Relaxed surfaces of Ca2Fe2O5 (R-3m)

Miller indices refer to the conventional cell with roughly a = 3.4 Å, c = 69.0 Å. A slab's termination, or an adsorbate's site, needn't be the most stable one. Unless it was free, the lattice is the bulk crystal's, which may come from another functional.

A (1 0 -1 10) slab (32 Ca, 32 Fe and 80 O atoms), relaxed in r2SCAN+U:
144
Lattice="6.8032 0 0 -0.0184 24.923 0 0 0 25.4529" pbc="T T F"
O 1.605 24.488 7.59
O 5.006 24.488 7.59
O 3.312 21.942 7.819
O 6.714 21.942 7.819
Ca 3.325 1.032 7.942
Ca 6.727 1.032 7.942
O 3.311 15.268 8.172
O 6.713 15.268 8.172
Fe 1.598 22.821 8.226
Fe 5 22.821 8.226
O 1.631 2.72 8.366
O 5.033 2.72 8.366
O 1.625 12.732 8.437
O 5.027 12.732 8.437
Ca 1.611 16.733 8.464
Ca 5.013 16.733 8.464
O 3.309 18.373 8.615
O 6.711 18.373 8.615
Fe 3.304 20.179 8.645
Fe 6.705 20.179 8.645
Ca 3.335 4.313 8.695
Ca 6.736 4.313 8.695
Fe 3.313 13.615 8.852
Fe 6.714 13.615 8.852
O 1.634 5.981 9.074
O 5.036 5.981 9.074
Ca 3.334 7.577 9.316
Ca 6.736 7.577 9.316
Fe 1.618 11.005 9.333
Fe 5.02 11.005 9.333
O 1.628 9.193 9.413
O 5.029 9.193 9.413
O 1.587 20.61 9.439
O 4.988 20.61 9.439
O 3.304 11.493 10.076
O 6.706 11.493 10.076
O 3.333 0.676 10.21
O 6.735 0.676 10.21
O 1.633 23.176 10.284
O 5.035 23.176 10.284
Ca 1.633 2.19 10.642
Ca 5.034 2.19 10.642
O 1.628 16.516 10.762
O 5.029 16.516 10.762
O 3.349 14.071 10.888
O 6.75 14.071 10.888
Fe 3.317 23.933 10.926
Fe 6.719 23.933 10.926
O 3.338 3.893 11.038
O 6.739 3.893 11.038
Ca 3.331 18.03 11.285
Ca 6.733 18.03 11.285
Fe 1.63 21.203 11.296
Fe 5.032 21.203 11.296
Ca 1.639 5.511 11.372
Ca 5.04 5.511 11.372
Fe 1.63 14.846 11.507
Fe 5.031 14.846 11.507
O 3.343 7.22 11.659
O 6.744 7.22 11.659
Fe 3.346 12.058 11.936
Fe 6.747 12.058 11.936
O 1.635 19.497 11.919
O 5.037 19.497 11.919
O 3.311 21.904 11.994
O 6.712 21.904 11.994
Ca 1.647 8.86 12.054
Ca 5.049 8.86 12.054
O 3.35 10.335 12.541
O 6.752 10.335 12.541
O 1.624 12.765 12.578
O 5.026 12.765 12.578
O 1.638 1.9 12.912
O 5.04 1.9 12.912
O 3.345 24.393 12.875
O 6.747 24.393 12.875
Ca 3.341 3.375 13.399
Ca 6.742 3.375 13.399
Fe 1.642 0.177 13.517
Fe 5.044 0.177 13.517
O 1.659 15.254 13.459
O 5.061 15.254 13.459
O 3.335 17.661 13.534
O 6.736 17.661 13.534
O 1.645 5.015 13.794
O 5.047 5.015 13.794
Fe 3.34 22.312 13.946
Fe 6.741 22.312 13.946
Ca 3.349 6.724 14.081
Ca 6.751 6.724 14.081
Fe 3.339 15.955 14.157
Fe 6.741 15.955 14.157
Ca 1.638 19.127 14.168
Ca 5.04 19.127 14.168
O 1.65 8.342 14.415
O 5.052 8.342 14.415
Fe 1.652 13.225 14.527
Fe 5.054 13.225 14.527
O 1.621 23.087 14.565
O 5.023 23.087 14.565
O 3.342 20.642 14.69
O 6.744 20.642 14.69
Ca 3.355 10.045 14.811
Ca 6.757 10.045 14.811
O 1.655 11.558 15.242
O 5.056 11.558 15.242
O 3.336 13.982 15.169
O 6.738 13.982 15.169
O 1.684 0.742 15.377
O 5.086 0.742 15.377
O 3.36 3.042 16.04
O 6.762 3.042 16.04
O 3.383 16.548 16.014
O 6.784 16.547 16.014
Fe 3.37 1.23 16.12
Fe 6.772 1.23 16.12
Ca 1.654 4.658 16.137
Ca 5.055 4.658 16.137
O 3.354 6.254 16.379
O 6.755 6.254 16.379
Fe 1.657 23.542 16.601
Fe 5.058 23.542 16.601
Ca 1.653 7.922 16.757
Ca 5.055 7.922 16.757
Fe 1.666 16.979 16.808
Fe 5.068 16.979 16.808
O 1.66 18.785 16.838
O 5.062 18.785 16.838
Ca 3.358 20.425 16.989
Ca 6.76 20.425 16.989
O 3.344 24.426 17.015
O 6.746 24.426 17.015
O 3.357 9.514 17.087
O 6.758 9.514 17.087
Fe 3.371 14.337 17.226
Fe 6.773 14.337 17.226
O 1.658 21.89 17.28
O 5.06 21.89 17.281
Ca 1.663 11.203 17.511
Ca 5.064 11.203 17.511
O 1.657 15.215 17.634
O 5.059 15.215 17.634
O 3.365 12.67 17.863
O 6.766 12.67 17.863

A (0001) slab (8 Ca, 8 Fe and 20 O atoms), relaxed in r2SCAN+U with the first 20 atoms held:
36
Lattice="3.3929 0 0 0 5.8968 0 0 0 36.1307" pbc="T T F"
O 1.696 2.811 12.334
O 0 5.76 12.334
Ca 0 1.829 13.716
Ca 1.696 4.777 13.716
O 1.696 0.846 15.097
O 0 3.794 15.097
Ca 1.696 2.812 16.485
Ca 0 5.76 16.485
O 0 1.826 17.725
O 1.696 4.774 17.725
Fe 0 1.826 19.53
Fe 1.696 4.775 19.53
O 1.696 0.815 19.921
O 0 3.763 19.921
O 0 1.831 21.736
O 1.696 4.779 21.736
Fe 1.696 0.819 22.128
Fe 0 3.768 22.128
O 1.696 0.821 23.932
O 0 3.769 23.932
O 1.696 2.841 7.47
O 0 5.79 7.47
Fe 0 1.826 7.91
Fe 1.696 4.774 7.91
O 0 1.832 9.713
O 1.696 4.78 9.713
Ca 1.696 0.845 10.948
Ca 0 3.793 10.948
Ca 1.696 2.784 25.179
Ca 0 5.732 25.179
O 0 1.799 26.421
O 1.696 4.747 26.421
Fe 0 1.806 28.224
Fe 1.696 4.754 28.224
O 1.696 0.79 28.664
O 0 3.739 28.664

A (10-17) slab (32 Ca, 32 Fe and 80 O atoms), relaxed in r2SCAN+U:
144
Lattice="6.7857 0 0 -1.6964 23.9517 0 0 0 26.3085" pbc="T T F"
Ca 3.393 15.345 7.557
O 1.853 16.7 8.124
O 4.933 16.7 8.124
O 1.687 23.309 8.188
O 5.098 23.31 8.188
O 1.696 1.918 8.261
O 5.089 1.907 8.26
Ca 0 17.995 8.407
O 1.704 8.54 8.586
O 5.082 8.541 8.586
Ca 3.393 18.275 8.625
Ca -0.002 3.319 8.709
Ca 3.395 3.319 8.709
O 0 11.082 8.685
O 3.393 11.12 8.697
Fe 1.696 0.205 8.77
Fe 5.089 0.189 8.755
O 1.622 19.732 8.804
O 5.163 19.732 8.804
Fe 1.677 21.52 8.922
Fe 5.108 21.521 8.922
O 1.695 4.939 9.026
O 5.091 4.941 9.018
Fe 1.701 6.721 9.25
Fe 5.086 6.721 9.249
Fe 0 9.358 9.161
Fe 3.393 9.391 9.155
Ca 1.66 12.484 9.27
Ca 5.127 12.484 9.27
O 3.393 14.199 9.523
O 3.392 21.936 9.733
O 0 21.96 9.787
O 0 14.098 9.882
O 0 7.111 10.122
O 3.394 7.087 10.134
Ca 1.644 15.774 10.243
Ca 5.142 15.774 10.243
O 1.696 0.437 10.805
O 5.089 0.416 10.792
O 0 17.434 10.767
O 3.393 17.479 10.859
O -0.005 2.874 10.976
O 3.398 2.873 10.975
O 0 9.536 11.204
O 3.393 9.524 11.199
Ca 1.673 19.015 11.389
Ca 5.112 19.015 11.389
Fe -0.003 1.133 11.537
Fe 3.395 1.133 11.537
O 1.719 11.966 11.466
O 5.067 11.966 11.466
Fe 3.393 22.232 11.614
Ca 1.698 4.306 11.662
Ca 5.088 4.306 11.671
Fe 0 22.23 11.657
Fe 0 7.465 12.007
Fe 3.393 7.461 12.011
Fe 1.699 10.224 11.986
Fe 5.087 10.224 11.985
Ca 3.393 13.469 12.041
O 3.393 20.449 12.003
Ca 0 13.439 12.077
O 0 20.451 12.078
O 0 5.701 12.442
O 1.702 22.884 12.385
O 5.083 22.884 12.385
O 3.393 5.699 12.455
O 1.718 15.078 12.608
O 5.068 15.078 12.608
O 1.696 8.093 12.821
O 5.091 8.093 12.821
Ca 3.393 16.688 13.134
Ca 0 16.654 13.174
O -0.001 1.297 13.488
O 3.394 1.297 13.488
O 1.675 18.264 13.701
O 5.111 18.264 13.701
O 1.696 3.691 13.853
O 5.089 3.689 13.866
O 1.69 10.457 13.923
O 5.096 10.457 13.923
O 3.393 12.89 14.23
Ca 3.393 19.903 14.231
Fe 1.696 1.929 14.298
Fe 5.089 1.924 14.302
O 0 12.893 14.306
Ca 0 19.873 14.267
Fe 1.693 23.118 14.323
Fe 5.092 23.118 14.323
Ca 0.001 5.084 14.638
Ca 3.392 5.084 14.646
Fe 0 11.109 14.694
Fe 3.393 11.112 14.651
Fe 1.694 8.257 14.771
Fe 5.092 8.257 14.771
O 1.674 21.375 14.843
O 5.111 21.375 14.843
Ca 1.72 14.326 14.92
Ca 5.066 14.326 14.92
O 0 23.817 15.109
O 3.393 23.806 15.104
O 1.692 6.516 15.334
O 5.094 6.516 15.333
O 0 15.862 15.45
O 0 8.974 15.516
O 3.393 8.953 15.503
O 3.393 15.908 15.541
Ca 1.749 17.567 16.065
Ca 5.037 17.567 16.065
O 1.696 2.303 16.175
O 5.089 2.279 16.187
O 3.393 19.243 16.427
O 3.393 11.381 16.521
O 0 11.406 16.576
O 0 19.142 16.786
Ca 1.733 20.857 17.038
Ca 5.052 20.857 17.038
Fe 5.089 0.031 17.148
Fe 0.003 2.668 17.06
Fe 3.389 2.669 17.059
Fe 1.696 -0.001 17.154
O -0.001 4.449 17.291
O 3.394 4.45 17.282
Fe 1.716 11.821 17.387
Fe 5.07 11.821 17.387
Fe 3.393 9.185 17.538
O 1.771 13.609 17.504
O 5.016 13.609 17.505
Ca 1.695 6.071 17.6
Ca 5.092 6.071 17.599
Fe 0 9.201 17.553
O 0 22.221 17.611
O 3.392 22.259 17.623
O 0.007 0.849 17.723
O 3.385 0.85 17.722
Ca 0 15.066 17.684
Ca 3.393 15.346 17.901
O 0 7.483 18.049
O 3.393 7.471 18.047
O 1.706 10.032 18.12
O 5.08 10.032 18.121
O 1.54 16.641 18.185
O 5.246 16.641 18.185
Ca 0 17.997 18.751
